Relaxed structures: C2/m Ga2O3(100) on F-43m GaAs(110)

4 cells of Ga2O3(100) on 3 of GaAs(110), with [001] along [001]; the film is strained by −1.4% and −2.7% in the plane and +2.6% along its normal. The learned potential PET-MAD placed the film on the substrate, for up to three pairs of terminations. DFT then relaxed up to 6 Å on each side of the interface, with the rest of the substrate held and the rest of the film rigid, and the same atoms of each slab alone.

The interface (36 As, 100 Ga and 96 O atoms), relaxed in r2SCAN+rVV10:
232
Lattice="0 5.6497 0 -11.9848 0 0 0 0 61.44" pbc="T T F"
As -7.998 1.229 6.875
As -4.003 1.229 6.875
As -0.008 1.229 6.875
Ga -9.995 2.421 7.544
Ga -6 2.421 7.544
Ga -2.005 2.421 7.544
Ga -7.991 0.015 9.028
Ga -3.996 0.015 9.028
Ga -0.001 0.015 9.028
As -9.99 4.246 9.128
As -5.995 4.246 9.128
As -2 4.246 9.128
As -7.991 1.387 11.094
As -3.996 1.387 11.094
As -0.001 1.387 11.094
Ga -9.987 2.811 11.126
Ga -5.992 2.811 11.126
Ga -1.998 2.811 11.126
Ga -7.99 0 13.108
Ga -3.995 0 13.108
Ga 0 0 13.108
As -9.987 4.237 13.108
As -5.992 4.237 13.108
As -1.997 4.237 13.108
As -7.99 1.412 15.105
As -3.995 1.412 15.105
As 0 1.412 15.105
Ga -9.987 2.825 15.105
Ga -5.992 2.825 15.105
Ga -1.997 2.825 15.105
Ga -7.99 0 17.102
Ga -3.995 0 17.102
Ga 0 0 17.102
As -9.987 4.237 17.102
As -5.992 4.237 17.102
As -1.997 4.237 17.102
As -7.99 1.412 19.1
As -3.995 1.412 19.1
As 0 1.412 19.1
Ga -9.987 2.825 19.1
Ga -5.992 2.825 19.1
Ga -1.997 2.825 19.1
Ga -7.99 0 21.097
Ga -3.995 0 21.097
Ga 0 0 21.097
As -9.987 4.237 21.097
As -5.992 4.237 21.097
As -1.997 4.237 21.097
As -7.99 1.412 23.095
As -3.995 1.412 23.095
As 0 1.412 23.095
Ga -9.987 2.825 23.095
Ga -5.992 2.825 23.095
Ga -1.997 2.825 23.095
As -9.988 4.22 25.108
As -5.991 4.218 25.114
As -1.996 4.222 25.101
Ga -11.983 5.642 25.083
Ga -7.988 5.636 25.078
Ga -3.996 5.64 25.082
As -11.98 1.427 27.088
As -7.986 1.43 27.072
As -3.998 1.428 27.083
Ga -2 2.848 27.149
Ga -9.977 2.846 27.161
Ga -5.996 2.844 27.172
Ga -11.98 5.277 28.708
Ga -7.987 5.306 28.703
Ga -3.995 5.289 28.709
As -9.963 4.073 29.292
As -6.004 4.084 29.301
As -2.004 4.058 29.282
O -10.809 2.411 32.121
O -7.796 2.415 32.063
O -4.762 2.412 32.091
O -7.8 4.932 32.074
O -4.753 4.929 32.113
O -1.786 2.41 32.152
O -10.817 4.924 32.15
O -1.784 4.919 32.186
Ga -9.299 3.66 32.303
Ga -6.28 3.662 32.261
Ga -3.279 3.657 32.378
Ga -0.303 3.655 32.41
Ga -1.793 0.849 33.131
Ga -10.788 0.851 33.107
Ga -7.788 0.852 33.059
Ga -4.784 0.852 33.083
O -6.293 0.863 34.139
O -9.274 0.864 34.153
O -3.303 0.866 34.18
O -0.291 0.866 34.193
O -9.286 3.647 34.225
O -6.287 3.649 34.199
O -3.291 3.646 34.277
O -0.296 3.645 34.3
Ga -10.761 3.674 35.304
Ga -7.779 3.672 35.254
Ga -4.811 3.674 35.28
Ga -1.8 3.675 35.328
Ga -9.275 0.771 36.122
Ga -6.292 0.773 36.115
Ga -3.3 0.768 36.135
Ga -0.291 0.766 36.141
O -10.77 5.23 36.23
O -7.782 5.221 36.203
O -4.802 5.226 36.217
O -1.797 5.233 36.243
O -10.771 2.135 36.313
O -7.782 2.142 36.295
O -4.801 2.139 36.304
O -1.797 2.131 36.322
O -9.284 0.997 38.157
O -6.288 0.997 38.157
O -3.292 0.997 38.157
O -0.295 0.997 38.157
Ga -10.783 2.366 38.329
Ga -7.786 2.366 38.329
Ga -4.79 2.366 38.329
Ga -1.794 2.366 38.329
O -9.284 3.565 38.262
O -6.288 3.565 38.262
O -3.292 3.565 38.262
O -0.296 3.565 38.262
Ga -9.284 5.119 39.214
Ga -6.288 5.119 39.214
Ga -3.292 5.119 39.214
Ga -0.296 5.119 39.214
O -10.785 2.229 40.28
O -7.789 2.229 40.28
O -4.793 2.229 40.28
O -1.796 2.229 40.28
O -10.783 5.149 40.273
O -7.786 5.149 40.273
O -4.79 5.149 40.273
O -1.794 5.149 40.273
Ga -9.287 2.258 41.34
Ga -6.291 2.258 41.34
Ga -3.295 2.258 41.34
Ga -0.298 2.258 41.34
Ga -10.785 5.011 42.224
Ga -7.789 5.011 42.224
Ga -4.793 5.011 42.224
Ga -1.797 5.011 42.224
O -9.287 3.812 42.291
O -6.291 3.812 42.291
O -3.295 3.812 42.291
O -0.299 3.812 42.291
O -9.288 0.731 42.396
O -6.292 0.731 42.396
O -3.295 0.731 42.396
O -0.299 0.731 42.396
O -10.782 5.228 44.253
O -7.786 5.228 44.253
O -4.79 5.228 44.253
O -1.793 5.228 44.253
Ga -9.284 0.948 44.425
Ga -6.288 0.948 44.425
Ga -3.292 0.948 44.425
Ga -0.296 0.948 44.425
O -10.782 2.147 44.358
O -7.786 2.147 44.358
O -4.79 2.147 44.358
O -1.794 2.147 44.358
Ga -10.783 3.701 45.309
Ga -7.786 3.701 45.309
Ga -4.79 3.701 45.309
Ga -1.794 3.701 45.309
O -9.287 0.811 46.376
O -6.291 0.811 46.376
O -3.294 0.811 46.376
O -0.298 0.811 46.376
O -9.285 3.731 46.368
O -6.288 3.731 46.368
O -3.292 3.731 46.368
O -0.296 3.731 46.368
Ga -10.785 0.84 47.435
Ga -7.789 0.84 47.435
Ga -4.793 0.84 47.435
Ga -1.796 0.84 47.435
Ga -9.287 3.593 48.319
Ga -6.291 3.593 48.319
Ga -3.295 3.593 48.319
Ga -0.299 3.593 48.319
O -10.786 2.394 48.386
O -7.789 2.394 48.386
O -4.793 2.394 48.386
O -1.797 2.394 48.386
O -10.786 4.963 48.492
O -7.79 4.963 48.492
O -4.793 4.963 48.492
O -1.797 4.963 48.492
O -9.288 3.818 50.335
O -6.292 3.818 50.335
O -3.296 3.818 50.335
O -0.3 3.818 50.335
O -9.289 0.719 50.41
O -6.293 0.719 50.41
O -3.297 0.719 50.41
O -0.301 0.719 50.41
Ga -10.787 5.181 50.538
Ga -7.791 5.181 50.538
Ga -4.795 5.181 50.538
Ga -1.799 5.181 50.538
Ga -9.287 2.276 51.331
Ga -6.291 2.276 51.331
Ga -3.295 2.276 51.331
Ga -0.299 2.276 51.331
O -10.785 2.305 52.369
O -7.789 2.305 52.369
O -4.793 2.305 52.369
O -1.797 2.305 52.369
O -10.785 5.089 52.505
O -7.789 5.089 52.505
O -4.793 5.089 52.505
O -1.797 5.089 52.505
Ga -9.288 5.1 53.59
Ga -6.291 5.1 53.59
Ga -3.295 5.1 53.59
Ga -0.299 5.1 53.59
Ga -10.787 2.283 54.27
Ga -7.791 2.283 54.27
Ga -4.795 2.283 54.27
Ga -1.798 2.283 54.27
O -9.287 1.04 54.53
O -6.291 1.04 54.53
O -3.295 1.04 54.53
O -0.299 1.04 54.53
O -9.289 3.521 54.549
O -6.293 3.521 54.549
O -3.297 3.521 54.549
O -0.301 3.521 54.549

The strained slab of C2/m Ga2O3(100) alone (64 Ga and 96 O atoms), relaxed in r2SCAN+rVV10:
160
Lattice="0 5.6497 0 -11.9848 0 0 0 0 35.84" pbc="T T F"
O -10.782 2.433 6.704
O -7.786 2.433 6.704
O -4.79 2.433 6.704
O -1.794 2.433 6.704
O -10.782 4.917 6.723
O -7.786 4.917 6.723
O -4.79 4.917 6.723
O -1.794 4.917 6.723
Ga -9.284 3.673 6.968
Ga -6.288 3.673 6.968
Ga -3.292 3.673 6.968
Ga -0.296 3.673 6.968
Ga -10.782 0.856 7.664
Ga -7.786 0.856 7.664
Ga -4.79 0.856 7.664
Ga -1.794 0.856 7.664
O -9.284 0.867 8.746
O -6.288 0.867 8.746
O -3.292 0.867 8.746
O -0.295 0.867 8.746
O -9.284 3.65 8.868
O -6.288 3.65 8.868
O -3.292 3.649 8.868
O -0.295 3.65 8.868
Ga -10.782 3.679 9.904
Ga -7.786 3.679 9.904
Ga -4.79 3.679 9.904
Ga -1.794 3.679 9.904
Ga -9.284 0.775 10.713
Ga -6.288 0.775 10.713
Ga -3.292 0.775 10.713
Ga -0.296 0.775 10.713
O -10.782 5.237 10.823
O -7.786 5.237 10.823
O -4.79 5.237 10.823
O -1.794 5.237 10.823
O -10.783 2.137 10.907
O -7.786 2.137 10.907
O -4.79 2.137 10.907
O -1.794 2.137 10.907
O -9.284 0.994 12.753
O -6.288 0.994 12.753
O -3.292 0.994 12.753
O -0.295 0.994 12.753
Ga -10.783 2.364 12.925
Ga -7.786 2.364 12.925
Ga -4.79 2.364 12.925
Ga -1.794 2.364 12.925
O -9.284 3.563 12.858
O -6.288 3.563 12.858
O -3.292 3.563 12.858
O -0.296 3.563 12.858
Ga -9.285 5.117 13.81
Ga -6.288 5.117 13.81
Ga -3.292 5.117 13.81
Ga -0.296 5.117 13.81
O -10.785 2.227 14.877
O -7.789 2.227 14.877
O -4.793 2.227 14.877
O -1.797 2.227 14.877
O -10.783 5.147 14.869
O -7.787 5.147 14.869
O -4.79 5.147 14.869
O -1.794 5.147 14.869
Ga -9.287 2.256 15.936
Ga -6.291 2.256 15.936
Ga -3.295 2.256 15.936
Ga -0.299 2.256 15.936
Ga -10.786 5.009 16.82
Ga -7.789 5.009 16.82
Ga -4.793 5.009 16.82
Ga -1.797 5.009 16.82
O -9.288 3.81 16.887
O -6.291 3.81 16.887
O -3.295 3.81 16.887
O -0.299 3.81 16.887
O -9.288 0.729 16.992
O -6.292 0.729 16.992
O -3.296 0.729 16.992
O -0.299 0.729 16.992
O -10.782 5.226 18.849
O -7.786 5.226 18.849
O -4.79 5.226 18.849
O -1.794 5.226 18.849
Ga -9.285 0.946 19.021
Ga -6.288 0.946 19.021
Ga -3.292 0.946 19.021
Ga -0.296 0.946 19.021
O -10.783 2.145 18.954
O -7.786 2.145 18.954
O -4.79 2.145 18.954
O -1.794 2.145 18.954
Ga -10.783 3.699 19.905
Ga -7.787 3.699 19.905
Ga -4.79 3.699 19.905
Ga -1.794 3.699 19.905
O -9.287 0.809 20.972
O -6.291 0.809 20.972
O -3.295 0.809 20.972
O -0.298 0.809 20.972
O -9.285 3.729 20.965
O -6.289 3.729 20.965
O -3.292 3.729 20.965
O -0.296 3.729 20.965
Ga -10.785 0.838 22.031
Ga -7.789 0.838 22.031
Ga -4.793 0.838 22.031
Ga -1.797 0.838 22.031
Ga -9.287 3.591 22.915
Ga -6.291 3.591 22.915
Ga -3.295 3.591 22.915
Ga -0.299 3.591 22.915
O -10.786 2.392 22.983
O -7.79 2.392 22.983
O -4.793 2.392 22.983
O -1.797 2.392 22.983
O -10.786 4.961 23.088
O -7.79 4.961 23.088
O -4.794 4.961 23.088
O -1.797 4.961 23.088
O -9.289 3.816 24.931
O -6.292 3.816 24.931
O -3.296 3.816 24.931
O -0.3 3.816 24.931
O -9.289 0.717 25.006
O -6.293 0.717 25.006
O -3.297 0.717 25.006
O -0.301 0.717 25.006
Ga -10.787 5.179 25.134
Ga -7.791 5.179 25.134
Ga -4.795 5.179 25.134
Ga -1.799 5.179 25.134
Ga -9.288 2.274 25.927
Ga -6.291 2.274 25.927
Ga -3.295 2.274 25.927
Ga -0.299 2.274 25.927
O -10.786 2.303 26.965
O -7.789 2.303 26.965
O -4.793 2.303 26.965
O -1.797 2.303 26.965
O -10.786 5.087 27.101
O -7.789 5.087 27.101
O -4.793 5.087 27.101
O -1.797 5.087 27.101
Ga -9.288 5.098 28.186
Ga -6.292 5.098 28.186
Ga -3.295 5.098 28.186
Ga -0.299 5.098 28.186
Ga -10.787 2.28 28.867
Ga -7.791 2.28 28.867
Ga -4.795 2.28 28.867
Ga -1.798 2.28 28.867
O -9.287 1.038 29.126
O -6.291 1.038 29.126
O -3.295 1.038 29.126
O -0.299 1.038 29.126
O -9.29 3.519 29.145
O -6.293 3.519 29.145
O -3.297 3.519 29.145
O -0.301 3.519 29.145
